Relaxed structures from a DFT study of these cases:
- the reaction AcOH → OAc* + H* (by O-H scission; AcOH = acetic acid) on amorphous TiO2 with 4.1 OH per nm²
- the reaction OH* + AcOH → OAc* + H2O (AcOH = acetic acid) on amorphous TiO2 with 4.1 OH per nm²
- acetic acid adsorbed on amorphous TiO2 with 4.1 OH per nm²

They can include metastable forms and reference structures, such as a clean host or a free molecule. Learned potentials proposed many of the starting structures, and made any amorphous part.

A slab (C2H8O76Ti36), relaxed in r2SCAN+rVV10 with the first 47 atoms held:
122
Lattice="13 0 0 -6.5 11.2583 0 0 0 30" pbc="T T F"
O 7.145 3.862 6
O -3.152 5.491 6.403
O 4.19 3.112 6.476
O 3.922 0.177 6.751
Ti 8.773 4.061 6.781
O -2.293 8.465 6.923
O 9.6 2.466 7.042
Ti 5.65 3.967 7.07
Ti -2.344 6.75 7.476
Ti 3.905 1.723 7.724
O 5.365 5.664 7.66
Ti -2.189 10.043 7.885
O -0.652 6.258 7.987
Ti 9.406 1.253 8.396
O 8.118 4.448 8.43
O 4.618 8.38 8.356
O 4.009 11.092 8.418
O 5.609 2.754 8.466
O 7.615 0.843 8.588
O 2.293 1.978 8.579
O -0.467 9.516 8.633
O -3.709 9.711 8.83
Ti 5.281 6.845 9.042
O 4.681 0.531 9.054
O -3.212 6.684 9.059
O 7.301 7.459 9.077
O 1.489 4.777 9.332
O 6.505 10.214 9.358
Ti 4.756 9.804 9.48
Ti 6.247 1.338 9.596
Ti 8.244 5.801 9.605
Ti 0.102 5.889 9.558
Ti -5.104 9.102 9.731
O 9.808 2.031 9.946
O 3.756 6.204 9.909
Ti 1.299 1.832 10.098
Ti 0.307 9.35 10.187
O 2.165 9.78 10.227
O -0.526 1.768 10.281
O 6.402 5.481 10.282
O 0.693 7.411 10.531
Ti 2.87 4.807 10.566
O -1.097 5.112 10.661
O 4.293 3.589 10.766
O 5.373 8.192 10.752
O -0.17 11.157 10.923
O 1.778 0.325 10.963
O 6.787 2.577 11.056
Ti 10.991 1.422 11.201
O 8.898 5.044 11.156
O 1.808 3.082 11.346
O -1.376 8.977 11.308
O 4.377 10.721 11.277
Ti 5.808 4.26 11.442
O -4.416 8.735 11.429
Ti -2.453 4.947 11.834
Ti 2.66 10.14 11.973
O 10.694 3.058 12.141
O 1.974 5.53 12.097
O 8.758 0.718 12.158
Ti 1.528 7.304 12.276
Ti -2.869 8.567 12.31
O 4.704 5.598 12.366
Ti 5.094 7.513 12.373
O 3.131 8.14 12.359
O 0.92 9.351 12.416
O -2.445 6.767 12.523
Ti -0.754 10.435 12.616
Ti 2.151 0.087 12.741
Ti 7.452 1.862 12.67
O -2.698 10.566 12.754
O 6.82 7.013 12.986
O 11.908 1.184 13.078
Ti 1.891 3.385 13.22
O 6.344 3.887 13.307
O 6.227 0.775 13.436
O 5.468 9.002 13.466
O 2.189 1.644 13.604
O -5.554 10.348 13.633
O -2.178 4.764 13.779
O 0.419 6.84 13.787
Ti -1.437 2.985 13.863
O 0.279 3.677 13.943
H 0.14 5.911 13.859
Ti 7.343 8.397 14.003
Ti 5.31 10.806 13.96
O 8.394 2.61 14.099
O -3.746 8.188 14.052
O -1.068 9.255 14.103
O 3.475 10.529 14.097
O 3.267 4.043 14.219
Ti 4.802 4.952 14.19
Ti -2.914 6.431 14.425
O 4.421 6.696 14.656
H 7.091 0.359 14.93
O 8.555 5.603 15.011
Ti 7.517 4.14 15.055
Ti -0.263 8.169 15.209
O 1.517 8.71 15.166
O 10.786 2.422 15.349
O 7.846 0.319 15.543
O -1.61 6.876 15.539
O 5.901 4.656 15.676
O 6.784 8.134 15.693
O 5.807 11.162 15.677
Ti 9.071 1.825 15.769
Ti 2.622 9.957 15.811
Ti 5.078 7.559 16.136
H 6.387 10.533 16.126
O 4.042 8.987 16.424
O 8.176 3.164 16.516
H 10.851 0.372 16.748
O 9.877 0.399 16.804
O -0.391 8.899 17.011
H 5.4 5.638 17.507
O 5.049 6.534 17.615
O 1.593 9.757 17.609
C 0.427 9.399 17.867
C -0.081 9.574 19.263
H -1.021 9.053 19.41
H -0.222 10.643 19.44
H 0.676 9.23 19.967

A slab (C2H8O76Ti36), relaxed in r2SCAN+rVV10 with the first 47 atoms held:
122
Lattice="13 0 0 -6.5 11.2583 0 0 0 30" pbc="T T F"
O 7.145 3.862 6
O -3.152 5.491 6.403
O 4.19 3.112 6.476
O 3.922 0.177 6.751
Ti 8.773 4.061 6.781
O -2.293 8.465 6.923
O 9.6 2.466 7.042
Ti 5.65 3.967 7.07
Ti -2.344 6.75 7.476
Ti 3.905 1.723 7.724
O 5.365 5.664 7.66
Ti -2.189 10.043 7.885
O -0.652 6.258 7.987
Ti 9.406 1.253 8.396
O 8.118 4.448 8.43
O 4.618 8.38 8.356
O 4.009 11.092 8.418
O 5.609 2.754 8.466
O 7.615 0.843 8.588
O 2.293 1.978 8.579
O -0.467 9.516 8.633
O -3.709 9.711 8.83
Ti 5.281 6.845 9.042
O 4.681 0.531 9.054
O -3.212 6.684 9.059
O 7.301 7.459 9.077
O 1.489 4.777 9.332
O 6.505 10.214 9.358
Ti 4.756 9.804 9.48
Ti 6.247 1.338 9.596
Ti 8.244 5.801 9.605
Ti 0.102 5.889 9.558
Ti -5.104 9.102 9.731
O 9.808 2.031 9.946
O 3.756 6.204 9.909
Ti 1.299 1.832 10.098
Ti 0.307 9.35 10.187
O 2.165 9.78 10.227
O -0.526 1.768 10.281
O 6.402 5.481 10.282
O 0.693 7.411 10.531
Ti 2.87 4.807 10.566
O -1.097 5.112 10.661
O 4.293 3.589 10.766
O 5.373 8.192 10.752
O -0.17 11.157 10.923
O 1.778 0.325 10.963
O 6.787 2.577 11.056
Ti 10.991 1.421 11.201
O 8.899 5.044 11.157
O 1.808 3.081 11.346
O -1.375 8.977 11.309
O 4.377 10.721 11.277
Ti 5.808 4.261 11.442
O -4.417 8.733 11.429
Ti -2.453 4.947 11.834
Ti 2.661 10.137 11.971
O 10.693 3.058 12.142
O 1.973 5.53 12.097
O 8.761 0.716 12.157
Ti 1.528 7.305 12.277
Ti -2.871 8.567 12.308
O 4.703 5.599 12.365
Ti 5.094 7.513 12.374
O 3.131 8.141 12.359
O 0.921 9.35 12.416
O -2.444 6.767 12.522
Ti -0.755 10.433 12.618
Ti 2.152 0.089 12.741
Ti 7.454 1.859 12.668
O -2.698 10.564 12.753
O 6.821 7.014 12.986
O 11.909 1.183 13.077
Ti 1.892 3.387 13.22
O 6.342 3.892 13.307
O 6.227 0.775 13.435
O 5.47 9.004 13.465
O 2.194 1.647 13.603
O -5.552 10.351 13.634
O -2.174 4.765 13.778
O 0.419 6.842 13.788
Ti -1.436 2.985 13.862
O 0.28 3.674 13.943
H 0.133 5.915 13.856
Ti 7.344 8.398 14.002
Ti 5.313 10.807 13.961
O 8.392 2.61 14.097
O -3.744 8.189 14.052
O -1.064 9.262 14.109
O 3.478 10.53 14.099
O 3.267 4.046 14.221
Ti 4.803 4.955 14.19
Ti -2.912 6.432 14.424
O 4.425 6.701 14.655
H 7.09 0.361 14.93
O 8.556 5.602 15.009
Ti 7.517 4.141 15.053
Ti -0.26 8.17 15.213
O 1.52 8.709 15.168
O 10.785 2.422 15.347
O 7.846 0.319 15.543
O -1.609 6.878 15.539
O 5.901 4.658 15.677
O 6.786 8.135 15.692
O 5.809 11.164 15.678
Ti 9.07 1.825 15.767
Ti 2.626 9.958 15.809
Ti 5.081 7.561 16.136
H 6.395 10.54 16.127
O 4.043 8.987 16.428
O 8.177 3.165 16.513
H 10.852 0.372 16.747
O 9.878 0.4 16.803
O -0.386 8.897 17.012
H 5.409 5.641 17.505
O 5.053 6.535 17.613
O 1.594 9.764 17.613
C 0.431 9.401 17.87
H -0.878 10.328 19.238
C -0.101 9.561 19.258
H -0.575 8.635 19.581
H 0.689 9.858 19.941

A slab (H6O75Ti36), relaxed in r2SCAN+rVV10 with the first 47 atoms held:
117
Lattice="13 0 0 -6.5 11.2583 0 0 0 30" pbc="T T F"
O 7.145 3.862 6
O -3.152 5.491 6.403
O 4.19 3.112 6.476
O 3.922 0.177 6.751
Ti 8.773 4.061 6.781
O -2.293 8.465 6.923
O 9.6 2.466 7.042
Ti 5.65 3.967 7.07
Ti -2.344 6.75 7.476
Ti 3.905 1.723 7.724
O 5.365 5.664 7.66
Ti -2.189 10.043 7.885
O -0.652 6.258 7.987
Ti 9.406 1.253 8.396
O 8.118 4.448 8.43
O 4.618 8.38 8.356
O 4.009 11.092 8.418
O 5.609 2.754 8.466
O 7.615 0.843 8.588
O 2.293 1.978 8.579
O -0.467 9.516 8.633
O -3.709 9.711 8.83
Ti 5.281 6.845 9.042
O 4.681 0.531 9.054
O -3.212 6.684 9.059
O 7.301 7.459 9.077
O 1.489 4.777 9.332
O 6.505 10.214 9.358
Ti 4.756 9.804 9.48
Ti 6.247 1.338 9.596
Ti 8.244 5.801 9.605
Ti 0.102 5.889 9.558
Ti -5.104 9.102 9.731
O 9.808 2.031 9.946
O 3.756 6.204 9.909
Ti 1.299 1.832 10.098
Ti 0.307 9.35 10.187
O 2.165 9.78 10.227
O -0.526 1.768 10.281
O 6.402 5.481 10.282
O 0.693 7.411 10.531
Ti 2.87 4.807 10.566
O -1.097 5.112 10.661
O 4.293 3.589 10.766
O 5.373 8.192 10.752
O -0.17 11.157 10.923
O 1.778 0.325 10.963
O 6.782 2.569 11.072
Ti 10.989 1.425 11.197
O 8.903 5.04 11.155
O 1.808 3.08 11.344
O -1.386 8.981 11.267
O 4.386 10.726 11.274
Ti 5.808 4.258 11.444
O -4.387 8.753 11.43
Ti -2.453 4.951 11.838
Ti 2.662 10.13 11.959
O 10.703 3.056 12.148
O 1.959 5.521 12.097
O 8.766 0.722 12.161
Ti 1.507 7.296 12.298
Ti -2.828 8.578 12.328
O 4.686 5.588 12.363
Ti 5.071 7.502 12.361
O 3.122 8.132 12.357
O 0.929 9.357 12.428
O -2.44 6.764 12.531
Ti -0.752 10.43 12.62
Ti 2.147 0.087 12.731
Ti 7.454 1.848 12.684
O -2.699 10.617 12.718
O 6.796 6.987 12.993
O 11.914 1.183 13.089
Ti 1.871 3.391 13.216
O 6.337 3.894 13.315
O 6.251 0.748 13.466
O 5.455 8.987 13.452
O 2.155 1.644 13.594
O -5.585 10.34 13.62
O -2.223 4.748 13.794
Ti -1.457 3 13.883
O 0.257 3.677 13.949
O 0.491 6.892 13.857
O -1.182 9.147 13.943
Ti 5.408 10.802 13.917
H 0.247 5.958 13.97
Ti 7.322 8.365 14.007
O 3.476 10.488 14.02
O 8.38 2.606 14.13
O -3.779 8.182 14.061
O 3.253 4.032 14.216
Ti 4.781 4.954 14.191
Ti -2.927 6.438 14.43
O 4.381 6.696 14.655
H 7.07 0.368 15.019
O 8.523 5.622 15.011
Ti 7.494 4.161 15.056
Ti -0.384 8.283 15.3
O 10.782 2.404 15.379
O 1.389 8.868 15.365
O -1.636 6.862 15.55
O 7.856 0.343 15.593
Ti 2.693 10.045 15.636
O 5.878 4.665 15.679
O 6.723 8.143 15.694
O 5.781 11.106 15.663
Ti 9.056 1.87 15.804
Ti 5.014 7.567 16.141
H 6.261 10.406 16.13
O 3.964 8.989 16.437
O 8.174 3.211 16.537
O 9.818 0.348 16.826
O -0.859 9.151 16.819
H 10.789 0.333 16.868
H -1.672 8.983 17.303
H 5.359 5.647 17.525
O 4.997 6.54 17.614

A slab (C2H10O77Ti36), relaxed in r2SCAN+rVV10 with the first 47 atoms held:
125
Lattice="13 0 0 -6.5 11.2583 0 0 0 30" pbc="T T F"
O 7.145 3.862 6
O -3.152 5.491 6.403
O 4.19 3.112 6.476
O 3.922 0.177 6.751
Ti 8.773 4.061 6.781
O -2.293 8.465 6.923
O 9.6 2.466 7.042
Ti 5.65 3.967 7.07
Ti -2.344 6.75 7.476
Ti 3.905 1.723 7.724
O 5.365 5.664 7.66
Ti -2.189 10.043 7.885
O -0.652 6.258 7.987
Ti 9.406 1.253 8.396
O 8.118 4.448 8.43
O 4.618 8.38 8.356
O 4.009 11.092 8.418
O 5.609 2.754 8.466
O 7.615 0.843 8.588
O 2.293 1.978 8.579
O -0.467 9.516 8.633
O -3.709 9.711 8.83
Ti 5.281 6.845 9.042
O 4.681 0.531 9.054
O -3.212 6.684 9.059
O 7.301 7.459 9.077
O 1.489 4.777 9.332
O 6.505 10.214 9.358
Ti 4.756 9.804 9.48
Ti 6.247 1.338 9.596
Ti 8.244 5.801 9.605
Ti 0.102 5.889 9.558
Ti -5.104 9.102 9.731
O 9.808 2.031 9.946
O 3.756 6.204 9.909
Ti 1.299 1.832 10.098
Ti 0.307 9.35 10.187
O 2.165 9.78 10.227
O -0.526 1.768 10.281
O 6.402 5.481 10.282
O 0.693 7.411 10.531
Ti 2.87 4.807 10.566
O -1.097 5.112 10.661
O 4.293 3.589 10.766
O 5.373 8.192 10.752
O -0.17 11.157 10.923
O 1.778 0.325 10.963
O 6.788 2.577 11.054
Ti 10.991 1.422 11.203
O 8.897 5.044 11.156
O -1.376 8.979 11.317
O 4.38 10.719 11.278
O 1.81 3.076 11.351
Ti 5.809 4.259 11.441
O -4.423 8.74 11.434
Ti -2.453 4.946 11.832
Ti 2.664 10.141 11.977
O 10.685 3.06 12.144
O 1.973 5.531 12.095
O 8.759 0.716 12.157
Ti 1.526 7.303 12.276
Ti -2.876 8.568 12.311
O 4.701 5.592 12.366
Ti 5.084 7.507 12.369
O 3.131 8.136 12.356
O 0.921 9.351 12.417
O -2.455 6.771 12.518
Ti -0.752 10.432 12.62
Ti 2.145 0.077 12.735
Ti 7.451 1.861 12.668
O -2.701 10.561 12.768
O 6.828 6.99 12.962
O 11.911 1.193 13.067
Ti 1.894 3.367 13.225
O 6.345 3.883 13.305
O 6.223 0.779 13.433
O 5.471 8.962 13.495
O 2.182 1.623 13.618
O -5.568 10.334 13.615
O -2.148 4.776 13.77
H 0.118 5.916 13.85
O 0.409 6.842 13.782
Ti -1.43 2.981 13.86
O 0.288 3.667 13.951
Ti 7.333 8.364 13.982
Ti 5.335 10.806 13.957
O 8.393 2.607 14.097
O -3.745 8.194 14.059
O -1.053 9.28 14.129
O 3.488 10.516 14.082
O 3.274 4.02 14.219
Ti 4.804 4.939 14.189
Ti -2.903 6.429 14.423
O 4.41 6.679 14.658
H 7.1 0.353 14.924
O 8.571 5.589 15.005
Ti 7.522 4.135 15.055
Ti -0.247 8.172 15.215
O 1.532 8.699 15.162
O 10.777 2.451 15.348
O 7.859 0.312 15.533
O -1.611 6.889 15.542
O 5.819 11.2 15.628
O 5.905 4.654 15.675
O 6.825 8.038 15.69
Ti 9.076 1.822 15.766
Ti 2.647 9.954 15.79
Ti 5.083 7.545 16.125
H 6.669 10.945 16.087
O 4.061 8.982 16.407
O 8.171 3.155 16.515
H -4.168 10.493 16.476
H 10.876 0.361 16.716
H -5.204 9.37 16.68
O 9.901 0.391 16.779
O -5.027 10.308 16.869
O -0.368 8.891 17.02
H 5.381 5.636 17.512
O 5.028 6.532 17.611
O 1.617 9.76 17.603
C 0.462 9.385 17.874
C -0.031 9.48 19.282
H -1.057 9.844 19.295
H -0.041 8.473 19.706
H 0.621 10.113 19.875

A slab (C2H10O77Ti36), relaxed in r2SCAN+rVV10 with the first 47 atoms held:
125
Lattice="13 0 0 -6.5 11.2583 0 0 0 30" pbc="T T F"
O 7.145 3.862 6
O -3.152 5.491 6.403
O 4.19 3.112 6.476
O 3.922 0.177 6.751
Ti 8.773 4.061 6.781
O -2.293 8.465 6.923
O 9.6 2.466 7.042
Ti 5.65 3.967 7.07
Ti -2.344 6.75 7.475
Ti 3.905 1.723 7.724
O 5.365 5.664 7.66
Ti -2.189 10.043 7.885
O -0.652 6.258 7.987
Ti 9.406 1.253 8.396
O 8.118 4.448 8.43
O 4.618 8.38 8.356
O 4.009 11.092 8.418
O 5.609 2.754 8.466
O 7.615 0.843 8.588
O 2.293 1.978 8.579
O -0.467 9.516 8.633
O -3.709 9.711 8.83
Ti 5.281 6.845 9.042
O 4.681 0.531 9.054
O -3.212 6.684 9.059
O 7.301 7.459 9.077
O 1.489 4.777 9.332
O 6.505 10.214 9.357
Ti 4.756 9.804 9.48
Ti 6.247 1.338 9.596
Ti 8.244 5.801 9.605
Ti 0.101 5.889 9.558
Ti -5.105 9.102 9.731
O 9.809 2.031 9.945
O 3.756 6.204 9.909
Ti 1.299 1.832 10.098
Ti 0.307 9.35 10.187
O 2.165 9.78 10.227
O -0.526 1.768 10.281
O 6.402 5.481 10.282
O 0.693 7.411 10.531
Ti 2.87 4.807 10.566
O -1.097 5.112 10.661
O 4.293 3.589 10.766
O 5.373 8.192 10.752
O -0.17 11.157 10.923
O 1.778 0.325 10.963
O 6.778 2.57 11.083
Ti 10.988 1.43 11.198
O 8.898 5.031 11.152
O 1.806 3.082 11.342
O -1.379 8.982 11.282
O 4.392 10.728 11.275
Ti 5.806 4.258 11.446
O -4.401 8.766 11.43
Ti -2.457 4.956 11.835
Ti 2.67 10.128 11.951
O 10.703 3.062 12.146
O 1.969 5.518 12.103
O 8.777 0.72 12.158
Ti 1.513 7.297 12.278
Ti -2.842 8.58 12.321
O 4.684 5.593 12.365
Ti 5.069 7.507 12.36
O 3.131 8.136 12.356
O 0.943 9.337 12.421
O -2.472 6.768 12.513
Ti 2.163 0.087 12.729
Ti 7.451 1.824 12.683
Ti -0.734 10.375 12.666
O -2.692 10.591 12.759
O 6.792 7.001 12.993
O 11.919 1.2 13.089
Ti 1.873 3.395 13.213
O 6.314 3.9 13.325
O 5.452 9.004 13.446
O 6.27 0.719 13.481
O 2.174 1.648 13.588
O -5.587 10.361 13.617
O -2.237 4.757 13.794
O 0.438 6.882 13.79
Ti -1.456 3.024 13.881
O 0.265 3.688 13.95
Ti 5.419 10.822 13.91
H 0.386 5.943 14.034
O -3.8 8.209 14.042
Ti 7.31 8.385 14
O -1.117 9.106 13.989
O 3.488 10.518 14.025
O 8.366 2.604 14.133
O 3.237 4.047 14.232
Ti 4.769 4.96 14.193
Ti -2.986 6.445 14.409
O 4.386 6.71 14.658
H 7.085 0.381 15.048
O 8.455 5.635 14.987
Ti 7.465 4.159 15.052
Ti -0.302 8.151 15.336
O 1.364 8.992 15.331
O 10.794 2.43 15.381
O 7.861 0.383 15.637
O -1.787 6.92 15.568
Ti 2.709 10.101 15.638
O 5.845 4.646 15.693
O 6.716 8.185 15.7
O 5.782 11.11 15.667
Ti 9.065 1.905 15.808
Ti 5.011 7.597 16.132
H 6.276 10.406 16.114
O 0.734 6.617 16.445
O 8.183 3.243 16.542
O 3.926 8.981 16.46
O 9.846 0.388 16.833
H 10.818 0.372 16.85
O -0.775 9.024 16.948
H -1.689 8.876 17.215
H 5.405 5.661 17.424
H 1.948 4.705 17.54
O 5.013 6.533 17.592
C 1.073 6.634 17.638
H 0.168 8.267 17.957
C 1.882 5.539 18.233
H 2.886 5.923 18.434
O 0.763 7.605 18.452
H 1.448 5.229 19.183

A slab (H6O75Ti36), relaxed in r2SCAN+rVV10 with the first 47 atoms held:
117
Lattice="13 0 0 -6.5 11.2583 0 0 0 30" pbc="T T F"
O 7.145 3.862 6
O -3.152 5.491 6.403
O 4.19 3.112 6.476
O 3.922 0.177 6.751
Ti 8.773 4.061 6.781
O -2.293 8.465 6.923
O 9.6 2.466 7.042
Ti 5.65 3.967 7.07
Ti -2.344 6.75 7.475
Ti 3.905 1.723 7.724
O 5.365 5.664 7.66
Ti -2.189 10.043 7.885
O -0.652 6.258 7.987
Ti 9.406 1.253 8.396
O 8.118 4.448 8.43
O 4.618 8.38 8.356
O 4.009 11.092 8.418
O 5.609 2.754 8.466
O 7.615 0.843 8.588
O 2.293 1.978 8.579
O -0.467 9.516 8.633
O -3.709 9.711 8.83
Ti 5.281 6.845 9.042
O 4.681 0.531 9.054
O -3.212 6.684 9.059
O 7.301 7.459 9.077
O 1.489 4.777 9.332
O 6.505 10.214 9.357
Ti 4.756 9.804 9.48
Ti 6.247 1.338 9.596
Ti 8.244 5.801 9.605
Ti 0.101 5.889 9.558
Ti -5.105 9.102 9.731
O 9.809 2.031 9.945
O 3.756 6.204 9.909
Ti 1.299 1.832 10.098
Ti 0.307 9.35 10.187
O 2.165 9.78 10.227
O -0.526 1.768 10.281
O 6.402 5.481 10.282
O 0.693 7.411 10.531
Ti 2.87 4.807 10.566
O -1.097 5.112 10.661
O 4.293 3.589 10.766
O 5.373 8.192 10.752
O -0.17 11.157 10.923
O 1.778 0.325 10.963
O 6.781 2.569 11.073
Ti 10.988 1.424 11.197
O 8.903 5.038 11.155
O 1.807 3.08 11.345
O -1.388 8.984 11.261
O 4.386 10.726 11.275
Ti 5.808 4.258 11.444
O -4.387 8.757 11.433
Ti -2.453 4.949 11.837
Ti 2.661 10.13 11.96
O 10.704 3.055 12.147
O 1.959 5.52 12.099
O 8.766 0.724 12.162
Ti 1.507 7.297 12.299
Ti -2.825 8.578 12.327
O 4.685 5.587 12.364
Ti 5.069 7.502 12.36
O 3.123 8.131 12.359
O 0.93 9.358 12.429
O -2.441 6.764 12.528
Ti -0.754 10.433 12.616
Ti 2.146 0.086 12.73
Ti 7.455 1.85 12.685
O -2.697 10.622 12.718
O 6.796 6.987 12.992
O 11.909 1.182 13.091
Ti 1.871 3.39 13.216
O 6.338 3.893 13.315
O 6.252 0.748 13.466
O 5.454 8.985 13.453
O 2.155 1.643 13.593
O -5.588 10.341 13.62
O -2.223 4.747 13.793
Ti -1.457 3 13.883
O 0.257 3.674 13.949
O 0.495 6.901 13.859
O -1.187 9.137 13.925
Ti 5.405 10.799 13.917
H 0.254 5.967 13.979
Ti 7.324 8.364 14.004
O 3.471 10.485 14.022
O 8.382 2.607 14.132
O -3.778 8.181 14.061
O 3.253 4.03 14.217
Ti 4.781 4.955 14.191
Ti -2.927 6.436 14.427
O 4.382 6.696 14.657
H 7.07 0.372 15.022
O 8.524 5.623 15.014
Ti 7.495 4.163 15.058
Ti -0.401 8.296 15.303
O 10.784 2.406 15.382
O 1.371 8.876 15.404
O -1.634 6.859 15.546
O 7.857 0.346 15.595
Ti 2.691 10.046 15.641
O 5.879 4.669 15.68
O 6.73 8.144 15.695
O 5.781 11.107 15.663
Ti 9.058 1.872 15.805
Ti 5.02 7.568 16.14
H 6.264 10.408 16.129
O 3.969 8.991 16.432
O 8.175 3.212 16.539
O 9.82 0.347 16.825
O -0.942 9.183 16.788
H 10.792 0.331 16.865
H -1.792 9.029 17.209
H 5.367 5.655 17.533
O 5.006 6.549 17.618
